Relaxed crystal structures

Cs2NaMnBr6 (I4/mmm), relaxed in r2SCAN+U+rVV10:
{"group": "I4/mmm", "cell": {"a": 7.611, "c": 11.041}, "sites": [["Cs", "4d", 0, 0.5, 0.25], ["Na", "2b", 0, 0, 0.5], ["Mn", "2a", 0, 0, 0], ["Br", "8h", 0.2328, 0.2328, 0], ["Br", "4e", 0, 0, 0.2461]]}

MnNbBr6 (C2), relaxed in r2SCAN+U+rVV10:
{"group": "C2", "cell": {"a": 6.536, "b": 11.541, "c": 6.539, "beta": 108.22}, "sites": [["Nb", "2a", 0, 0, 0], ["Mn", "2a", 0, 0.3213, 0], ["Br", "4c", 0.2322, 0.1568, 0.2483], ["Br", "4c", 0.7587, 0.9921, 0.2385], ["Br", "4c", 0.2446, 0.8394, 0.2417]]}

MnNbBr6 (P312), relaxed in r2SCAN+U+rVV10:
{"group": "P312", "cell": {"a": 6.582, "c": 6.207}, "sites": [["Nb", "1a", 0, 0, 0], ["Mn", "1c", "1/3", "2/3", 0], ["Br", "6l", 0.3159, 0.3223, 0.2428]]}

Mn2TiBr6 (P-31m), relaxed in r2SCAN+U+rVV10:
{"group": "P-31m", "cell": {"a": 6.705, "c": 6.23}, "sites": [["Ti", "1a", 0, 0, 0], ["Mn", "2c", "1/3", "2/3", 0], ["Br", "6k", 0.3362, 0, 0.2434]]}

MnTiBr4 (P-3m1), relaxed in r2SCAN+U+rVV10:
{"group": "P-3m1", "cell": {"a": 3.874, "c": 12.462}, "sites": [["Ti", "1a", 0, 0, 0], ["Mn", "1b", 0, 0, 0.5], ["Br", "2d", "1/3", "2/3", 0.1226], ["Br", "2d", "1/3", "2/3", 0.6213]]}

NaMnVBr6 (C2), relaxed in r2SCAN+U+rVV10:
{"group": "C2", "cell": {"a": 6.714, "b": 11.713, "c": 6.311, "beta": 90.63}, "sites": [["Na", "2a", 0, 0, 0], ["Mn", "2a", 0, 0.6651, 0], ["V", "2a", 0, 0.3319, 0], ["Br", "4c", 0.1388, 0.4916, 0.2392], ["Br", "4c", 0.171, 0.1837, 0.2393], ["Br", "4c", 0.1922, 0.8227, 0.2373]]}

LiMnRuBr6 (P312), relaxed in r2SCAN+U:
{"group": "P312", "cell": {"a": 6.626, "c": 6.446}, "sites": [["Ru", "1a", 0, 0, 0], ["Mn", "1c", "1/3", "2/3", 0], ["Li", "1e", "2/3", "1/3", 0], ["Br", "6l", 0.3123, 0.3144, 0.2244]]}

LiMnRuBr6 (P312), relaxed in r2SCAN+U+rVV10:
{"group": "P312", "cell": {"a": 6.563, "c": 6.156}, "sites": [["Ru", "1a", 0, 0, 0], ["Mn", "1c", "1/3", "2/3", 0], ["Li", "1e", "2/3", "1/3", 0], ["Br", "6l", 0.3149, 0.3153, 0.2356]]}

LiMnRuBr6 (R3), relaxed in r2SCAN+U+rVV10:
{"group": "R3", "cell": {"a": 6.57, "c": 18.211}, "sites": [["Ru", "3a", 0, 0, 0], ["Mn", "3a", 0, 0, 0.3321], ["Li", "3a", 0, 0, 0.6679], ["Br", "9b", 0.3127, 0.3165, 0.0795], ["Br", "9b", 0.6866, 0.6845, 0.9204]]}

LiMnRuBr6 (C2), relaxed in r2SCAN+U+rVV10:
{"group": "C2", "cell": {"a": 6.563, "b": 11.379, "c": 6.481, "beta": 109.47}, "sites": [["Ru", "2a", 0, 0, 0], ["Mn", "2a", 0, 0.3325, 0], ["Li", "2a", 0, 0.6674, 0], ["Br", "4c", 0.234, 0.1574, 0.2392], ["Br", "4c", 0.7623, 0.9996, 0.235], ["Br", "4c", 0.2355, 0.8428, 0.2384]]}
